Relaxed structures: P63/mmc Co(10-10) on Cmcm ZrGe2(010)

3 cells of Co(10-10) on 2 of ZrGe2(010), with [0001] along [100]; the film is strained by +1.7% and −4.8% in the plane and +1.7% along its normal. The learned potential PET-MAD placed the film on the substrate, for up to three pairs of terminations. DFT then relaxed up to 6 Å on each side of the interface, with the rest of the substrate held and the rest of the film rigid, and the same atoms of each slab alone.

The interface (Co36Ge16Zr8), relaxed in r2SCAN+rVV10:
60
Lattice="0 3.81 0 -7.5247 0 0 0 0 40.32" pbc="T T F"
Ge -4.7 0.004 7.113
Ge -0.938 0.004 7.113
Ge -6.585 1.903 7.088
Ge -2.823 1.903 7.088
Zr -4.705 1.9 9.4
Zr -0.943 1.9 9.4
Ge -6.586 3.805 9.889
Ge -2.823 3.805 9.889
Ge -4.703 0 11.741
Ge -0.941 0 11.741
Zr -6.584 1.905 12.467
Zr -2.822 1.905 12.467
Ge -6.584 0 14.645
Ge -2.822 0 14.645
Ge -4.703 1.905 14.655
Ge -0.941 1.905 14.655
Zr -4.702 0 16.793
Zr -0.939 0 16.824
Ge -6.627 1.905 17.577
Ge -2.775 1.905 17.577
Ge -4.7 1.905 19.17
Ge -0.937 1.905 19.62
Zr -2.871 0 19.894
Zr -6.528 3.81 19.895
Co -4.698 1.904 21.565
Co -7.21 1.904 21.789
Co -2.185 1.904 21.789
Co -0.935 3.809 22.39
Co -5.895 3.808 22.479
Co -3.499 3.808 22.48
Co -5.945 1.903 23.853
Co -3.448 1.903 23.853
Co -0.934 1.903 23.887
Co -7.216 3.808 24.563
Co -4.697 3.808 24.611
Co -2.178 3.808 24.563
Co -7.2 1.903 26.02
Co -4.697 1.903 26.016
Co -2.193 1.903 26.02
Co -5.958 3.808 26.73
Co -3.435 3.808 26.73
Co -0.934 3.808 26.723
Co -5.951 1.903 28.162
Co -3.442 1.903 28.162
Co -0.934 1.903 28.162
Co -7.205 3.808 28.886
Co -4.697 3.808 28.886
Co -2.188 3.808 28.886
Co -7.205 1.903 30.334
Co -4.697 1.903 30.334
Co -2.188 1.903 30.334
Co -5.951 3.808 31.058
Co -3.442 3.808 31.058
Co -0.934 3.808 31.058
Co -5.951 1.903 32.507
Co -3.442 1.903 32.507
Co -0.934 1.903 32.507
Co -7.205 3.808 33.231
Co -4.697 3.808 33.231
Co -2.188 3.808 33.231

The strained slab of P63/mmc Co(10-10) alone (Co36), relaxed in r2SCAN+rVV10:
36
Lattice="0 3.81 0 -7.5247 0 0 0 0 25.6" pbc="T T F"
Co -7.207 1.9 7.092
Co -4.699 1.9 7.092
Co -2.191 1.9 7.092
Co -5.953 3.805 7.749
Co -3.445 3.805 7.749
Co -0.936 3.805 7.749
Co -5.953 1.9 9.193
Co -3.445 1.9 9.193
Co -0.936 1.9 9.193
Co -7.207 3.805 9.914
Co -4.699 3.805 9.914
Co -2.191 3.805 9.914
Co -7.207 1.9 11.367
Co -4.699 1.9 11.367
Co -2.191 1.9 11.367
Co -5.953 3.805 12.083
Co -3.445 3.805 12.083
Co -0.936 3.805 12.083
Co -5.953 1.9 13.524
Co -3.445 1.9 13.524
Co -0.936 1.9 13.524
Co -7.207 3.805 14.248
Co -4.699 3.805 14.248
Co -2.191 3.805 14.248
Co -7.207 1.9 15.697
Co -4.699 1.9 15.697
Co -2.191 1.9 15.697
Co -5.953 3.805 16.421
Co -3.445 3.805 16.421
Co -0.936 3.805 16.421
Co -5.953 1.9 17.869
Co -3.445 1.9 17.869
Co -0.936 1.9 17.869
Co -7.207 3.805 18.593
Co -4.699 3.805 18.593
Co -2.191 3.805 18.593

The interface (Co36Ge16Zr8), relaxed in r2SCAN+rVV10:
60
Lattice="0 3.81 0 -7.5247 0 0 0 0 40.32" pbc="T T F"
Ge -4.704 1.904 6.852
Ge -0.941 1.904 6.852
Zr -6.587 3.809 7.529
Zr -2.824 3.809 7.529
Ge -4.701 0 9.693
Ge -0.939 0 9.693
Ge -6.582 1.905 9.678
Ge -2.819 1.905 9.678
Zr -4.703 1.905 11.885
Zr -0.941 1.905 11.885
Ge -6.584 0 12.611
Ge -2.822 0 12.611
Ge -4.703 0 14.358
Ge -0.941 0 14.358
Zr -6.584 1.905 15.084
Zr -2.822 1.905 15.084
Ge -6.584 0.002 17.269
Ge -2.822 0.002 17.288
Ge -4.698 1.908 17.274
Ge -0.946 1.907 17.274
Zr -4.734 0.004 19.417
Zr -0.911 0.004 19.417
Ge -6.586 1.911 20.384
Ge -2.822 1.911 20.458
Co -6.595 0.009 21.873
Co -4.002 0.011 21.985
Co -1.668 0.011 21.982
Co -5.309 1.916 22.608
Co -0.361 1.916 22.602
Co -2.836 1.917 22.84
Co -0.315 0.011 24.047
Co -5.356 0.011 24.05
Co -2.835 0.012 24.22
Co -6.598 1.917 24.777
Co -4.136 1.917 24.838
Co -1.533 1.917 24.836
Co -6.598 0.012 26.228
Co -4.103 0.012 26.277
Co -1.568 0.012 26.276
Co -5.361 1.917 26.982
Co -2.835 1.917 26.974
Co -0.31 1.917 26.982
Co -5.344 0.012 28.411
Co -2.836 0.012 28.411
Co -0.327 0.012 28.411
Co -6.598 1.917 29.135
Co -4.09 1.917 29.135
Co -1.581 1.917 29.135
Co -6.598 0.012 30.583
Co -4.09 0.012 30.583
Co -1.581 0.012 30.583
Co -5.344 1.917 31.308
Co -2.836 1.917 31.308
Co -0.327 1.917 31.308
Co -5.344 0.012 32.756
Co -2.836 0.012 32.756
Co -0.327 0.012 32.756
Co -6.598 1.917 33.48
Co -4.09 1.917 33.48
Co -1.581 1.917 33.48

The interface (Co36Ge16Zr8), relaxed in r2SCAN+rVV10:
60
Lattice="0 3.81 0 -7.5247 0 0 0 0 40.32" pbc="T T F"
Ge -6.584 1.902 7.121
Ge -2.821 1.902 7.121
Zr -4.705 3.808 7.217
Zr -0.943 3.808 7.217
Ge -4.705 1.903 9.243
Ge -0.942 1.903 9.243
Zr -6.584 3.807 10.046
Zr -2.822 3.807 10.046
Ge -4.703 0 12.208
Ge -0.941 0 12.208
Ge -6.584 1.905 12.198
Ge -2.822 1.905 12.198
Zr -4.703 1.905 14.386
Zr -0.941 1.905 14.386
Ge -6.584 0 15.112
Ge -2.822 0 15.112
Ge -4.712 3.803 16.863
Ge -0.927 3.803 16.866
Zr -2.819 1.897 17.486
Zr -6.581 1.898 17.607
Ge -2.811 3.796 19.583
Ge -6.55 3.806 19.672
Ge -4.64 1.884 19.92
Ge -0.974 1.884 19.959
Co -4.196 3.77 21.494
Co -1.515 3.769 21.538
Co -6.623 3.759 21.932
Co -2.857 1.862 22.313
Co -5.333 1.859 22.444
Co -0.368 1.859 22.455
Co -2.85 3.764 23.689
Co -5.32 3.763 23.893
Co -0.376 3.762 23.911
Co -6.609 1.857 24.538
Co -4.07 1.857 24.545
Co -1.632 1.857 24.546
Co -6.606 3.761 26.005
Co -4.083 3.761 25.98
Co -1.611 3.761 25.985
Co -5.35 1.856 26.701
Co -2.847 1.856 26.712
Co -0.341 1.856 26.7
Co -5.353 3.761 28.138
Co -2.845 3.761 28.138
Co -0.337 3.761 28.138
Co -6.607 1.856 28.862
Co -4.099 1.856 28.862
Co -1.591 1.856 28.862
Co -6.607 3.761 30.311
Co -4.099 3.761 30.311
Co -1.591 3.761 30.311
Co -5.353 1.856 31.035
Co -2.845 1.856 31.035
Co -0.337 1.856 31.035
Co -5.353 3.761 32.483
Co -2.845 3.761 32.483
Co -0.337 3.761 32.483
Co -6.607 1.856 33.207
Co -4.099 1.856 33.207
Co -1.591 1.856 33.207
